Relaxed crystal structures

Ba2Mg2Al15 (R-3m), relaxed in r2SCAN+rVV10:
{"group": "R-3m", "cell": {"a": 9.629, "c": 14.139}, "sites": [["Ba", "6c", 0, 0, 0.3439], ["Mg", "6c", 0, 0, 0.1017], ["Al", "9d", 0.5, 0, 0.5], ["Al", "18f", 0.2857, 0, 0], ["Al", "18h", 0.166, 0.834, 0.4872]]}

Ba2Mg7 (R-3m), relaxed in r2SCAN+rVV10:
{"group": "R-3m", "cell": {"a": 6.438, "c": 46.076}, "sites": [["Ba", "6c", 0, 0, 0.3483], ["Ba", "6c", 0, 0, 0.4465], ["Mg", "3a", 0, 0, 0], ["Mg", "6c", 0, 0, 0.1125], ["Mg", "6c", 0, 0, 0.2206], ["Mg", "9d", 0.5, 0, 0.5], ["Mg", "18h", 0.1672, 0.8328, 0.7248]]}

Ba2Mg7 (R-3m), relaxed in r2SCAN:
{"group": "R-3m", "cell": {"a": 6.467, "c": 46.178}, "sites": [["Ba", "6c", 0, 0, 0.3483], ["Ba", "6c", 0, 0, 0.4465], ["Mg", "3a", 0, 0, 0], ["Mg", "6c", 0, 0, 0.1126], ["Mg", "6c", 0, 0, 0.2205], ["Mg", "9d", 0.5, 0, 0.5], ["Mg", "18h", 0.1673, 0.8327, 0.7249]]}

Mg8Al (I4/mmm), relaxed in r2SCAN+rVV10:
{"group": "I4/mmm", "cell": {"a": 9.389, "c": 4.429}, "sites": [["Mg", "8h", 0.3379, 0.3379, 0], ["Mg", "8i", 0.3282, 0, 0], ["Al", "2a", 0, 0, 0]]}

Mg8Al (C2/m), relaxed in r2SCAN+rVV10:
{"group": "C2/m", "cell": {"a": 16.268, "b": 9.404, "c": 7.426, "beta": 136.8}, "sites": [["Al", "4i", 0.1961, 0, 0.2547], ["Mg", "4i", 0.5296, 0, 0.2517], ["Mg", "4i", 0.8606, 0, 0.2436], ["Mg", "8j", 0.1957, 0.3326, 0.2536], ["Mg", "8j", 0.5257, 0.3382, 0.2426], ["Mg", "8j", 0.8597, 0.3344, 0.2535]]}

Mg (P4132), relaxed in r2SCAN+rVV10:
{"group": "P4_132", "cell": {"a": 7.709}, "sites": [["Mg", "8c", 0.0603, 0.0603, 0.0603], ["Mg", "12d", 0.125, 0.2006, 0.4506]]}

Mg4Al (Immm), relaxed in r2SCAN+rVV10:
{"group": "Immm", "cell": {"a": 3.125, "b": 4.324, "c": 15.555}, "sites": [["Mg", "4i", 0, 0, 0.198], ["Mg", "4i", 0, 0, 0.4051], ["Al", "2a", 0, 0, 0]]}

Mg4Al (C2/m), relaxed in r2SCAN+rVV10:
{"group": "C2/m", "cell": {"a": 26.817, "b": 3.098, "c": 7.352, "beta": 136.71}, "sites": [["Al", "4i", 0.1175, 0, 0.2482], ["Mg", "4i", 0.3178, 0, 0.2644], ["Mg", "4i", 0.5158, 0, 0.2383], ["Mg", "4i", 0.7142, 0, 0.2491], ["Mg", "4i", 0.917, 0, 0.2506]]}

Ba2MgAl7 (P-4m2), relaxed in r2SCAN+rVV10:
{"group": "P-4m2", "cell": {"a": 4.573, "c": 11.552}, "sites": [["Ba", "2g", 0, 0.5, 0.2571], ["Mg", "1a", 0, 0, 0], ["Al", "1b", 0.5, 0.5, 0], ["Al", "1c", 0.5, 0.5, 0.5], ["Al", "1d", 0, 0, 0.5], ["Al", "2g", 0, 0.5, 0.6293], ["Al", "2g", 0, 0.5, 0.8625]]}

Ba2MgAl7 (C222), relaxed in r2SCAN+rVV10:
{"group": "C222", "cell": {"a": 11.494, "b": 6.477, "c": 6.477}, "sites": [["Ba", "4k", 0.25, 0.25, 0.2507], ["Mg", "2a", 0, 0, 0], ["Al", "2b", 0, 0.5, 0], ["Al", "2c", 0.5, 0, 0.5], ["Al", "2d", 0, 0, 0.5], ["Al", "8l", 0.133, 0.255, 0.7432]]}
